Relaxed structures: P21/c NdSe2(100) on Pm-3m BaSnO3(100)

1 cell of NdSe2(100) on 2 of BaSnO3(100), with [010] along [010]; the film is strained by −1.5% and −1.8% in the plane and +1.3% along its normal. The learned potential PET-MAD placed the film on the substrate, for up to three pairs of terminations. DFT then relaxed up to 6 Å on each side of the interface, with the rest of the substrate held and the rest of the film rigid, and the same atoms of each slab alone.

The interface (10 Ba, 12 Nd, 30 O, 24 Se and 10 Sn atoms), relaxed in r2SCAN+rVV10:
86
Lattice="4.1233 0 0 0 8.2465 0 0 0 60.48" pbc="T T F"
O 2.059 2.06 7.743
O 2.059 6.183 7.743
Ba 0.001 4.122 7.867
Ba 0.001 8.245 7.867
O 0 2.06 9.804
Sn 2.061 2.059 9.782
O 2.062 4.122 9.804
O 0 6.183 9.804
Sn 2.061 6.183 9.782
O 2.062 8.245 9.804
O 2.061 2.062 11.853
Ba 4.121 4.12 11.882
O 2.061 6.185 11.853
Ba 4.121 8.244 11.882
O 2.062 0 13.916
O 0 2.062 13.916
Sn 2.062 2.062 13.916
O 2.062 4.123 13.916
O 0 6.185 13.916
Sn 2.062 6.185 13.916
Ba 0 0 15.978
O 2.062 2.062 15.978
Ba 0 4.123 15.978
O 2.062 6.185 15.978
O 2.062 0 18.04
O 0 2.062 18.04
Sn 2.062 2.062 18.04
O 2.062 4.123 18.04
O 0 6.185 18.04
Sn 2.062 6.185 18.04
Ba 0 0 20.101
O 2.062 2.062 20.101
Ba 0 4.123 20.101
O 2.062 6.185 20.101
O 2.064 0.001 22.128
O 0.002 2.082 22.176
Sn 2.064 2.057 22.166
O 2.064 4.124 22.204
O 0.002 6.167 22.176
Sn 2.064 6.191 22.166
Ba 0.003 0.001 24.174
Ba 0.004 4.125 24.169
O 2.065 1.946 24.25
O 2.066 6.304 24.251
O 2.067 4.126 25.936
O 0.006 1.788 26.319
Sn 2.067 2.152 26.316
Sn 2.069 6.099 26.318
O 0.007 6.462 26.322
O 2.071 0.002 26.63
Nd 0.017 0.003 28.02
Se 2.078 2.16 28.944
Se 2.082 6.097 28.95
Nd 0.026 4.126 30.202
Se 1.238 0.005 31.947
Se 3.752 1.858 32.129
Se 3.846 6.398 32.144
Se 2.117 4.103 32.226
Nd 1.617 2.049 34.433
Nd 1.822 6.173 34.436
Se 3.761 0.003 35.263
Se 3.801 4.125 35.263
Se 1.698 2.082 37.499
Se 1.742 6.205 37.501
Nd 3.679 0.036 38.328
Nd 3.884 4.158 38.329
Se 3.515 2.133 40.696
Se 1.984 4.095 40.664
Se 4.045 6.255 40.698
Se 1.451 8.216 40.665
Nd 1.617 2.067 43.031
Nd 1.822 6.191 43.033
Se 3.761 0.02 43.86
Se 3.801 4.143 43.861
Se 1.698 2.1 46.096
Se 1.742 6.222 46.098
Nd 3.679 0.053 46.926
Nd 3.884 4.176 46.926
Se 3.526 2.147 49.335
Se 1.977 4.106 49.313
Se 4.034 6.269 49.337
Se 1.459 8.227 49.313
Nd 1.618 2.074 51.696
Nd 1.821 6.197 51.697
Se 3.754 0.027 52.609
Se 3.809 4.15 52.611

The strained slab of P21/c NdSe2(100) alone (12 Nd and 24 Se atoms), relaxed in r2SCAN+rVV10:
36
Lattice="4.1233 0 0 0 8.2465 0 0 0 38.4" pbc="T T F"
Se 1.724 2.087 7.369
Se 1.797 6.211 7.368
Nd 3.704 0.052 8.301
Nd 3.941 4.175 8.301
Se 3.561 2.138 10.632
Se 2.038 4.096 10.601
Se 4.085 6.261 10.633
Se 1.484 8.218 10.602
Nd 1.659 2.072 12.952
Nd 1.864 6.196 12.955
Se 3.803 0.025 13.782
Se 3.843 4.148 13.783
Se 1.74 2.105 16.018
Se 1.783 6.228 16.02
Nd 3.721 0.058 16.848
Nd 3.926 4.181 16.848
Se 3.557 2.156 19.215
Se 2.026 4.117 19.183
Se 4.087 6.278 19.217
Se 1.493 8.239 19.184
Nd 1.659 2.09 21.55
Nd 1.864 6.213 21.552
Se 3.803 0.043 22.38
Se 3.843 4.166 22.38
Se 1.74 2.123 24.616
Se 1.783 6.245 24.617
Nd 3.721 0.076 25.445
Nd 3.926 4.198 25.445
Se 1.501 0.003 27.832
Se 2.019 4.128 27.832
Se 3.567 2.17 27.854
Se 4.075 6.291 27.857
Nd 1.66 2.097 30.215
Nd 1.863 6.219 30.216
Se 3.796 0.049 31.128
Se 3.851 4.172 31.131

The interface (10 Ba, 12 Nd, 30 O, 24 Se and 10 Sn atoms), relaxed in r2SCAN+rVV10:
86
Lattice="4.1233 0 0 0 8.2465 0 0 0 60.48" pbc="T T F"
Sn 2.06 2.06 7.542
O 4.122 2.059 7.523
O 2.064 4.122 7.523
Sn 2.06 6.184 7.542
O 4.122 6.182 7.523
O 2.064 8.245 7.523
Ba 4.122 4.12 9.514
Ba 4.122 8.243 9.514
O 2.062 2.061 9.568
O 2.062 6.184 9.568
O 0.001 2.061 11.624
Sn 2.062 2.06 11.63
O 2.064 4.122 11.625
O 0.001 6.184 11.624
Sn 2.062 6.183 11.63
O 2.064 8.245 11.625
Ba 0 0 13.684
O 2.062 2.062 13.684
Ba 0 4.123 13.684
O 2.062 6.185 13.684
O 2.062 0 15.746
O 0 2.062 15.746
Sn 2.062 2.062 15.746
O 2.062 4.123 15.746
O 0 6.185 15.746
Sn 2.062 6.185 15.746
Ba 0 0 17.808
O 2.062 2.062 17.808
Ba 0 4.123 17.808
O 2.062 6.185 17.808
O 2.062 0 19.869
O 0 2.062 19.869
Sn 2.062 2.062 19.869
O 2.062 4.123 19.869
O 0 6.185 19.869
Sn 2.062 6.185 19.869
Ba 0 0 21.908
O 2.061 2.062 21.932
Ba 0 4.123 21.908
O 2.062 6.185 21.932
O 2.061 0 23.97
O 0 2.062 23.969
Sn 2.061 2.062 24.013
O 2.062 4.124 23.969
O 0 6.185 23.969
Sn 2.062 6.185 24.013
Ba 0 0 25.883
Ba 4.122 4.124 25.883
O 2.059 2.062 26.071
O 2.065 6.185 26.071
Se 4.094 4.119 29.152
Se 0.031 8.241 29.152
Nd 1.971 2.077 29.934
Nd 2.154 6.2 29.935
Se 2.318 0.048 32.293
Se 3.843 2.006 32.261
Se 1.806 4.171 32.292
Se 0.281 6.13 32.261
Nd 4.021 4.108 34.611
Nd 0.103 8.232 34.614
Se 2.042 2.061 35.441
Se 2.081 6.184 35.441
Se 0.022 0.017 37.679
Se 4.101 4.141 37.677
Nd 1.959 2.094 38.506
Nd 2.164 6.217 38.507
Se 3.855 2.028 40.843
Se 0.265 6.154 40.842
Se 2.326 0.067 40.876
Se 1.796 4.192 40.874
Nd 0.103 0.003 43.211
Nd 4.021 4.126 43.209
Se 2.042 2.079 44.038
Se 2.081 6.202 44.039
Se 0.022 0.035 46.276
Se 4.101 4.159 46.274
Nd 1.959 2.112 47.104
Nd 2.164 6.234 47.104
Se 2.314 0.081 49.515
Se 3.862 2.039 49.491
Se 1.806 4.206 49.513
Se 0.258 6.164 49.491
Nd 0.102 0.009 51.875
Nd 4.022 4.133 51.874
Se 2.035 2.086 52.787
Se 2.089 6.208 52.789
